Relaxed structures from a DFT study of RuO2 adsorbed on Al-terminated RuAl(100)

They can include metastable forms and reference structures, such as a clean host or a free molecule. Learned potentials proposed many of the starting structures, and made any amorphous part.

A slab (Al48O2Ru37, net moment 1.8 μB), relaxed in rev-vdW-DF2 with the first 48 atoms held:
87
Lattice="10.7907 0 0 -4.1503 9.9606 0 0 0 25" pbc="T T F"
Al 0 0 6
Al 4.15 0.83 6
Al 8.3 1.66 6
Al 1.66 2.49 6
Al 5.81 3.32 6
Al -0.83 4.15 6
Al 3.32 4.98 6
Al 7.471 5.81 6
Al 0.83 6.64 6
Al 4.98 7.471 6
Al -1.66 8.3 6
Al 2.49 9.131 6
Ru 2.075 0.415 7.496
Ru 6.225 1.245 7.496
Ru -0.415 2.075 7.496
Ru 3.735 2.905 7.496
Ru 7.886 3.735 7.496
Ru 1.245 4.565 7.496
Ru 5.395 5.395 7.496
Ru -1.245 6.225 7.496
Ru 2.905 7.056 7.496
Ru 7.055 7.886 7.496
Ru 0.415 8.716 7.496
Ru 4.565 9.546 7.496
Al 0 0 8.993
Al 4.15 0.83 8.993
Al 8.3 1.66 8.993
Al 1.66 2.49 8.993
Al 5.81 3.32 8.993
Al -0.83 4.15 8.993
Al 3.32 4.98 8.993
Al 7.471 5.81 8.993
Al 0.83 6.64 8.993
Al 4.98 7.471 8.993
Al -1.66 8.3 8.993
Al 2.49 9.131 8.993
Ru 2.075 0.415 10.489
Ru 6.225 1.245 10.489
Ru -0.415 2.075 10.489
Ru 3.735 2.905 10.489
Ru 7.886 3.735 10.489
Ru 1.245 4.565 10.489
Ru 5.395 5.395 10.489
Ru -1.245 6.225 10.489
Ru 2.905 7.056 10.489
Ru 7.055 7.886 10.489
Ru 0.415 8.716 10.489
Ru 4.565 9.546 10.489
Al 4.158 0.835 11.97
Al 8.295 1.648 11.979
Al 1.658 2.489 11.963
Al 5.81 3.335 11.989
Al -0.827 4.147 11.964
Al 3.336 4.985 11.992
Al 7.454 5.805 11.992
Al 0.827 6.643 11.964
Al 4.981 7.456 11.989
Al -1.658 8.302 11.963
Al 2.495 9.143 11.979
Al 6.633 9.956 11.97
Ru 2.075 0.415 13.511
Ru -0.415 2.064 13.525
Ru 3.735 2.921 13.506
Ru 7.886 3.746 13.509
Ru 1.248 4.564 13.512
Ru -1.248 6.226 13.512
Ru 2.904 7.045 13.509
Ru 7.056 7.869 13.506
Ru 0.415 8.727 13.525
Ru 6.223 1.264 13.556
Ru 5.395 5.395 13.58
Ru 4.568 9.527 13.556
Al 4.139 0.86 14.792
Al 8.3 1.679 14.794
Al 1.668 2.49 14.78
Al -0.824 4.148 14.777
Al 0.825 6.642 14.776
Al -1.668 8.3 14.78
Al 2.491 9.111 14.794
Al 6.652 9.93 14.792
Al 5.806 3.348 14.893
Al 4.984 7.443 14.892
Al 3.208 4.96 14.976
Al 7.583 5.831 14.976
Ru 5.395 5.395 16.428
O 3.567 5.021 16.722
O 7.224 5.77 16.722

A slab (Al48O2Ru37, net moment 1.5 μB), relaxed in rev-vdW-DF2 with the first 48 atoms held:
87
Lattice="10.7907 0 0 -4.1503 9.9606 0 0 0 25" pbc="T T F"
Al 0 0 6
Al 4.15 0.83 6
Al 8.3 1.66 6
Al 1.66 2.49 6
Al 5.81 3.32 6
Al -0.83 4.15 6
Al 3.32 4.98 6
Al 7.471 5.81 6
Al 0.83 6.64 6
Al 4.98 7.471 6
Al -1.66 8.3 6
Al 2.49 9.131 6
Ru 2.075 0.415 7.496
Ru 6.225 1.245 7.496
Ru -0.415 2.075 7.496
Ru 3.735 2.905 7.496
Ru 7.886 3.735 7.496
Ru 1.245 4.565 7.496
Ru 5.395 5.395 7.496
Ru -1.245 6.225 7.496
Ru 2.905 7.056 7.496
Ru 7.055 7.886 7.496
Ru 0.415 8.716 7.496
Ru 4.565 9.546 7.496
Al 0 0 8.993
Al 4.15 0.83 8.993
Al 8.3 1.66 8.993
Al 1.66 2.49 8.993
Al 5.81 3.32 8.993
Al -0.83 4.15 8.993
Al 3.32 4.98 8.993
Al 7.471 5.81 8.993
Al 0.83 6.64 8.993
Al 4.98 7.471 8.993
Al -1.66 8.3 8.993
Al 2.49 9.131 8.993
Ru 2.075 0.415 10.489
Ru 6.225 1.245 10.489
Ru -0.415 2.075 10.489
Ru 3.735 2.905 10.489
Ru 7.886 3.735 10.489
Ru 1.245 4.565 10.489
Ru 5.395 5.395 10.489
Ru -1.245 6.225 10.489
Ru 2.905 7.056 10.489
Ru 7.055 7.886 10.489
Ru 0.415 8.716 10.489
Ru 4.565 9.546 10.489
Al -0.833 4.18 11.948
Al 4.139 0.844 11.984
Al 8.26 1.642 11.965
Al 1.689 2.477 11.984
Al 5.797 3.316 11.976
Al 3.319 4.975 11.975
Al 7.459 5.826 11.973
Al 0.843 6.625 11.965
Al 4.991 7.482 11.985
Al -1.67 8.296 11.977
Al 2.519 9.139 11.978
Al -4.138 9.938 11.983
Ru -0.43 2.088 13.388
Ru 2.087 0.367 13.535
Ru 6.196 1.24 13.548
Ru 7.877 3.738 13.524
Ru 5.392 5.397 13.526
Ru -1.245 6.227 13.499
Ru 2.922 7.058 13.532
Ru 0.419 8.711 13.463
Ru 3.706 2.892 13.556
Ru 1.244 4.54 13.551
Ru 7.075 7.923 13.562
Ru 4.611 9.569 13.604
Al 8.294 1.685 14.779
Al 5.788 3.318 14.795
Al -0.841 4.154 14.763
Al 3.318 4.974 14.802
Al 7.471 5.829 14.782
Al 0.833 6.646 14.769
Al 5.013 7.473 14.813
Al 2.473 9.129 14.786
Al 4.138 0.819 14.917
Al 1.57 2.485 14.915
Al 0.038 0.166 14.972
Al -1.59 8.16 14.975
O 0.711 1.567 16.288
Ru 2.215 0.273 16.383
O -1.317 8.501 16.727

A slab (Al48O2Ru37), relaxed in rev-vdW-DF2 with the first 48 atoms held:
87
Lattice="10.7907 0 0 -4.1503 9.9606 0 0 0 25" pbc="T T F"
Al 0 0 6
Al 4.15 0.83 6
Al 8.3 1.66 6
Al 1.66 2.49 6
Al 5.81 3.32 6
Al -0.83 4.15 6
Al 3.32 4.98 6
Al 7.471 5.81 6
Al 0.83 6.64 6
Al 4.98 7.471 6
Al -1.66 8.3 6
Al 2.49 9.131 6
Ru 2.075 0.415 7.496
Ru 6.225 1.245 7.496
Ru -0.415 2.075 7.496
Ru 3.735 2.905 7.496
Ru 7.886 3.735 7.496
Ru 1.245 4.565 7.496
Ru 5.395 5.395 7.496
Ru -1.245 6.225 7.496
Ru 2.905 7.056 7.496
Ru 7.055 7.886 7.496
Ru 0.415 8.716 7.496
Ru 4.565 9.546 7.496
Al 0 0 8.993
Al 4.15 0.83 8.993
Al 8.3 1.66 8.993
Al 1.66 2.49 8.993
Al 5.81 3.32 8.993
Al -0.83 4.15 8.993
Al 3.32 4.98 8.993
Al 7.471 5.81 8.993
Al 0.83 6.64 8.993
Al 4.98 7.471 8.993
Al -1.66 8.3 8.993
Al 2.49 9.131 8.993
Ru 2.075 0.415 10.489
Ru 6.225 1.245 10.489
Ru -0.415 2.075 10.489
Ru 3.735 2.905 10.489
Ru 7.886 3.735 10.489
Ru 1.245 4.565 10.489
Ru 5.395 5.395 10.489
Ru -1.245 6.225 10.489
Ru 2.905 7.056 10.489
Ru 7.055 7.886 10.489
Ru 0.415 8.716 10.489
Ru 4.565 9.546 10.489
Al 4.146 0.845 11.983
Al 8.311 1.611 11.957
Al 1.676 2.492 11.983
Al 5.776 3.316 11.971
Al -0.78 4.159 11.957
Al 3.33 4.947 11.971
Al 7.461 5.844 11.971
Al 0.78 6.631 11.957
Al 5.015 7.475 11.971
Al -1.676 8.299 11.983
Al 2.479 9.18 11.957
Al 6.645 9.945 11.983
Ru 7.9 3.725 13.354
Ru 2.891 7.065 13.353
Ru 2.075 0.415 13.546
Ru -0.409 2.071 13.541
Ru 5.395 5.396 13.508
Ru 0.41 8.719 13.543
Ru 6.229 1.294 13.563
Ru 3.764 2.948 13.571
Ru 1.288 4.587 13.563
Ru -1.289 6.204 13.563
Ru 7.027 7.842 13.571
Ru 4.562 9.498 13.563
Al 4.153 0.858 14.802
Al 8.316 1.651 14.763
Al 1.685 2.503 14.801
Al -0.816 4.14 14.763
Al 0.815 6.65 14.764
Al -1.685 8.287 14.802
Al 2.476 9.141 14.764
Al 6.638 9.933 14.801
Al 5.952 3.323 14.98
Al 3.267 5.111 14.979
Al 7.522 5.679 14.979
Al 4.84 7.47 14.979
O 7.098 4.261 16.196
Ru 5.393 5.397 16.183
O 3.686 6.535 16.19
